Relaxed structures: Ti4In3

In Ti4In3, every In atom was replaced by Zn, Ga or Cd. Each began in the structure of Ti4In3, and the atoms and the lattice relaxed within its symmetry.

Ti4In3 (P6/mmm), relaxed in optB86b-vdW (VASP):
{"group": "P6/mmm", "cell": {"a": 5.525, "c": 5.002}, "sites": [["In", "3g", 0, 0.5, 0.5], ["Ti", "2c", "1/3", "2/3", 0], ["Ti", "2e", 0, 0, 0.2264]]}

Ti4In3 (P6/mmm), relaxed in SCAN+rVV10 (VASP):
{"group": "P6/mmm", "cell": {"a": 5.479, "c": 5.013}, "sites": [["In", "3g", 0, 0.5, 0.5], ["Ti", "2c", "1/3", "2/3", 0], ["Ti", "2e", 0, 0, 0.2295]]}

Ti4In3 (P6/mmm), relaxed in r2SCAN+D3(BJ) (our DFT code):
{"group": "P6/mmm", "cell": {"a": 5.485, "c": 5.007}, "sites": [["In", "3g", 0, 0.5, 0.5], ["Ti", "2c", "1/3", "2/3", 0], ["Ti", "2e", 0, 0, 0.2247]]}

Ti4In3 (P6/mmm), relaxed in HSE06 (our DFT code):
{"group": "P6/mmm", "cell": {"a": 5.507, "c": 5.031}, "sites": [["In", "3g", 0, 0.5, 0.5], ["Ti", "2c", "1/3", "2/3", 0], ["Ti", "2e", 0, 0, 0.2257]]}

Ti4Zn3 (P6/mmm), relaxed in PBEsol (our DFT code):
{"group": "P6/mmm", "cell": {"a": 4.974, "c": 4.903}, "sites": [["Ti", "2c", "1/3", "2/3", 0], ["Ti", "2e", 0, 0, 0.2316], ["Zn", "3g", 0, 0.5, 0.5]]}

Ti4Zn3 (P6/mmm), relaxed in r2SCAN+D3(BJ) (our DFT code):
{"group": "P6/mmm", "cell": {"a": 4.974, "c": 4.908}, "sites": [["Ti", "2c", "1/3", "2/3", 0], ["Ti", "2e", 0, 0, 0.2306], ["Zn", "3g", 0, 0.5, 0.5]]}

Ti4Zn3 (P6/mmm), relaxed in HSE06 (our DFT code):
{"group": "P6/mmm", "cell": {"a": 5.015, "c": 4.992}, "sites": [["Ti", "2c", "1/3", "2/3", 0], ["Ti", "2e", 0, 0, 0.2257], ["Zn", "3g", 0, 0.5, 0.5]]}

Ti4Ga3 (P6/mmm), relaxed in PBEsol (our DFT code):
{"group": "P6/mmm", "cell": {"a": 5.067, "c": 4.802}, "sites": [["Ga", "3g", 0, 0.5, 0.5], ["Ti", "2c", "1/3", "2/3", 0], ["Ti", "2e", 0, 0, 0.2326]]}

Ti4Ga3 (P6/mmm), relaxed in optB86b-vdW (VASP):
{"group": "P6/mmm", "cell": {"a": 5.091, "c": 4.829}, "sites": [["Ga", "3g", 0, 0.5, 0.5], ["Ti", "2c", "1/3", "2/3", 0], ["Ti", "2e", 0, 0, 0.2335]]}

Ti4Ga3 (P6/mmm), relaxed in SCAN+rVV10 (VASP):
{"group": "P6/mmm", "cell": {"a": 5.076, "c": 4.824}, "sites": [["Ga", "3g", 0, 0.5, 0.5], ["Ti", "2c", "1/3", "2/3", 0], ["Ti", "2e", 0, 0, 0.2353]]}

Ti4Ga3 (P6/mmm), relaxed in r2SCAN+D3(BJ) (our DFT code):
{"group": "P6/mmm", "cell": {"a": 5.059, "c": 4.819}, "sites": [["Ga", "3g", 0, 0.5, 0.5], ["Ti", "2c", "1/3", "2/3", 0], ["Ti", "2e", 0, 0, 0.2327]]}

Ti4Ga3 (P6/mmm), relaxed in HSE06 (our DFT code):
{"group": "P6/mmm", "cell": {"a": 5.089, "c": 4.863}, "sites": [["Ga", "3g", 0, 0.5, 0.5], ["Ti", "2c", "1/3", "2/3", 0], ["Ti", "2e", 0, 0, 0.2321]]}

Ti4Cd3 (P6/mmm), spin-polarized, relaxed in PBEsol (our DFT code):
{"group": "P6/mmm", "cell": {"a": 5.363, "c": 5.053}, "sites": [["Cd", "3g", 0, 0.5, 0.5], ["Ti", "2c", "1/3", "2/3", 0], ["Ti", "2e", 0, 0, 0.2219]]}

Ti4Cd3 (P6/mmm), spin-polarized, relaxed in r2SCAN+D3(BJ) (our DFT code) (doubtful):
{"group": "P6/mmm", "cell": {"a": 5.361, "c": 5.143}, "sites": [["Cd", "3g", 0, 0.5, 0.5], ["Ti", "2c", "1/3", "2/3", 0], ["Ti", "2e", 0, 0, 0.2207]]}

Ti4Cd3 (P6/mmm), spin-polarized, relaxed in HSE06 (our DFT code) (doubtful):
{"group": "P6/mmm", "cell": {"a": 5.413, "c": 5.116}, "sites": [["Cd", "3g", 0, 0.5, 0.5], ["Ti", "2c", "1/3", "2/3", 0], ["Ti", "2e", 0, 0, 0.2161]]}

Ti4Cd3 (P6/mmm), held on the lattice of Ti4In3, spin-polarized, relaxed in r2SCAN (our DFT code):
{"group": "P6/mmm", "cell": {"a": 5.52, "c": 5.041}, "sites": [["Cd", "3g", 0, 0.5, 0.5], ["Ti", "2c", "1/3", "2/3", 0], ["Ti", "2e", 0, 0, 0.228]]}

Ti4Cd3 (P6/mmm), held on the lattice of Ti4In3, spin-polarized, relaxed in PBEsol (our DFT code):
{"group": "P6/mmm", "cell": {"a": 5.489, "c": 4.975}, "sites": [["Cd", "3g", 0, 0.5, 0.5], ["Ti", "2c", "1/3", "2/3", 0], ["Ti", "2e", 0, 0, 0.2278]]}

Ti4Cd3 (P6/mmm), held on the lattice of Ti4In3, spin-polarized, relaxed in r2SCAN+D3(BJ) (our DFT code):
{"group": "P6/mmm", "cell": {"a": 5.485, "c": 5.007}, "sites": [["Cd", "3g", 0, 0.5, 0.5], ["Ti", "2c", "1/3", "2/3", 0], ["Ti", "2e", 0, 0, 0.2276]]}
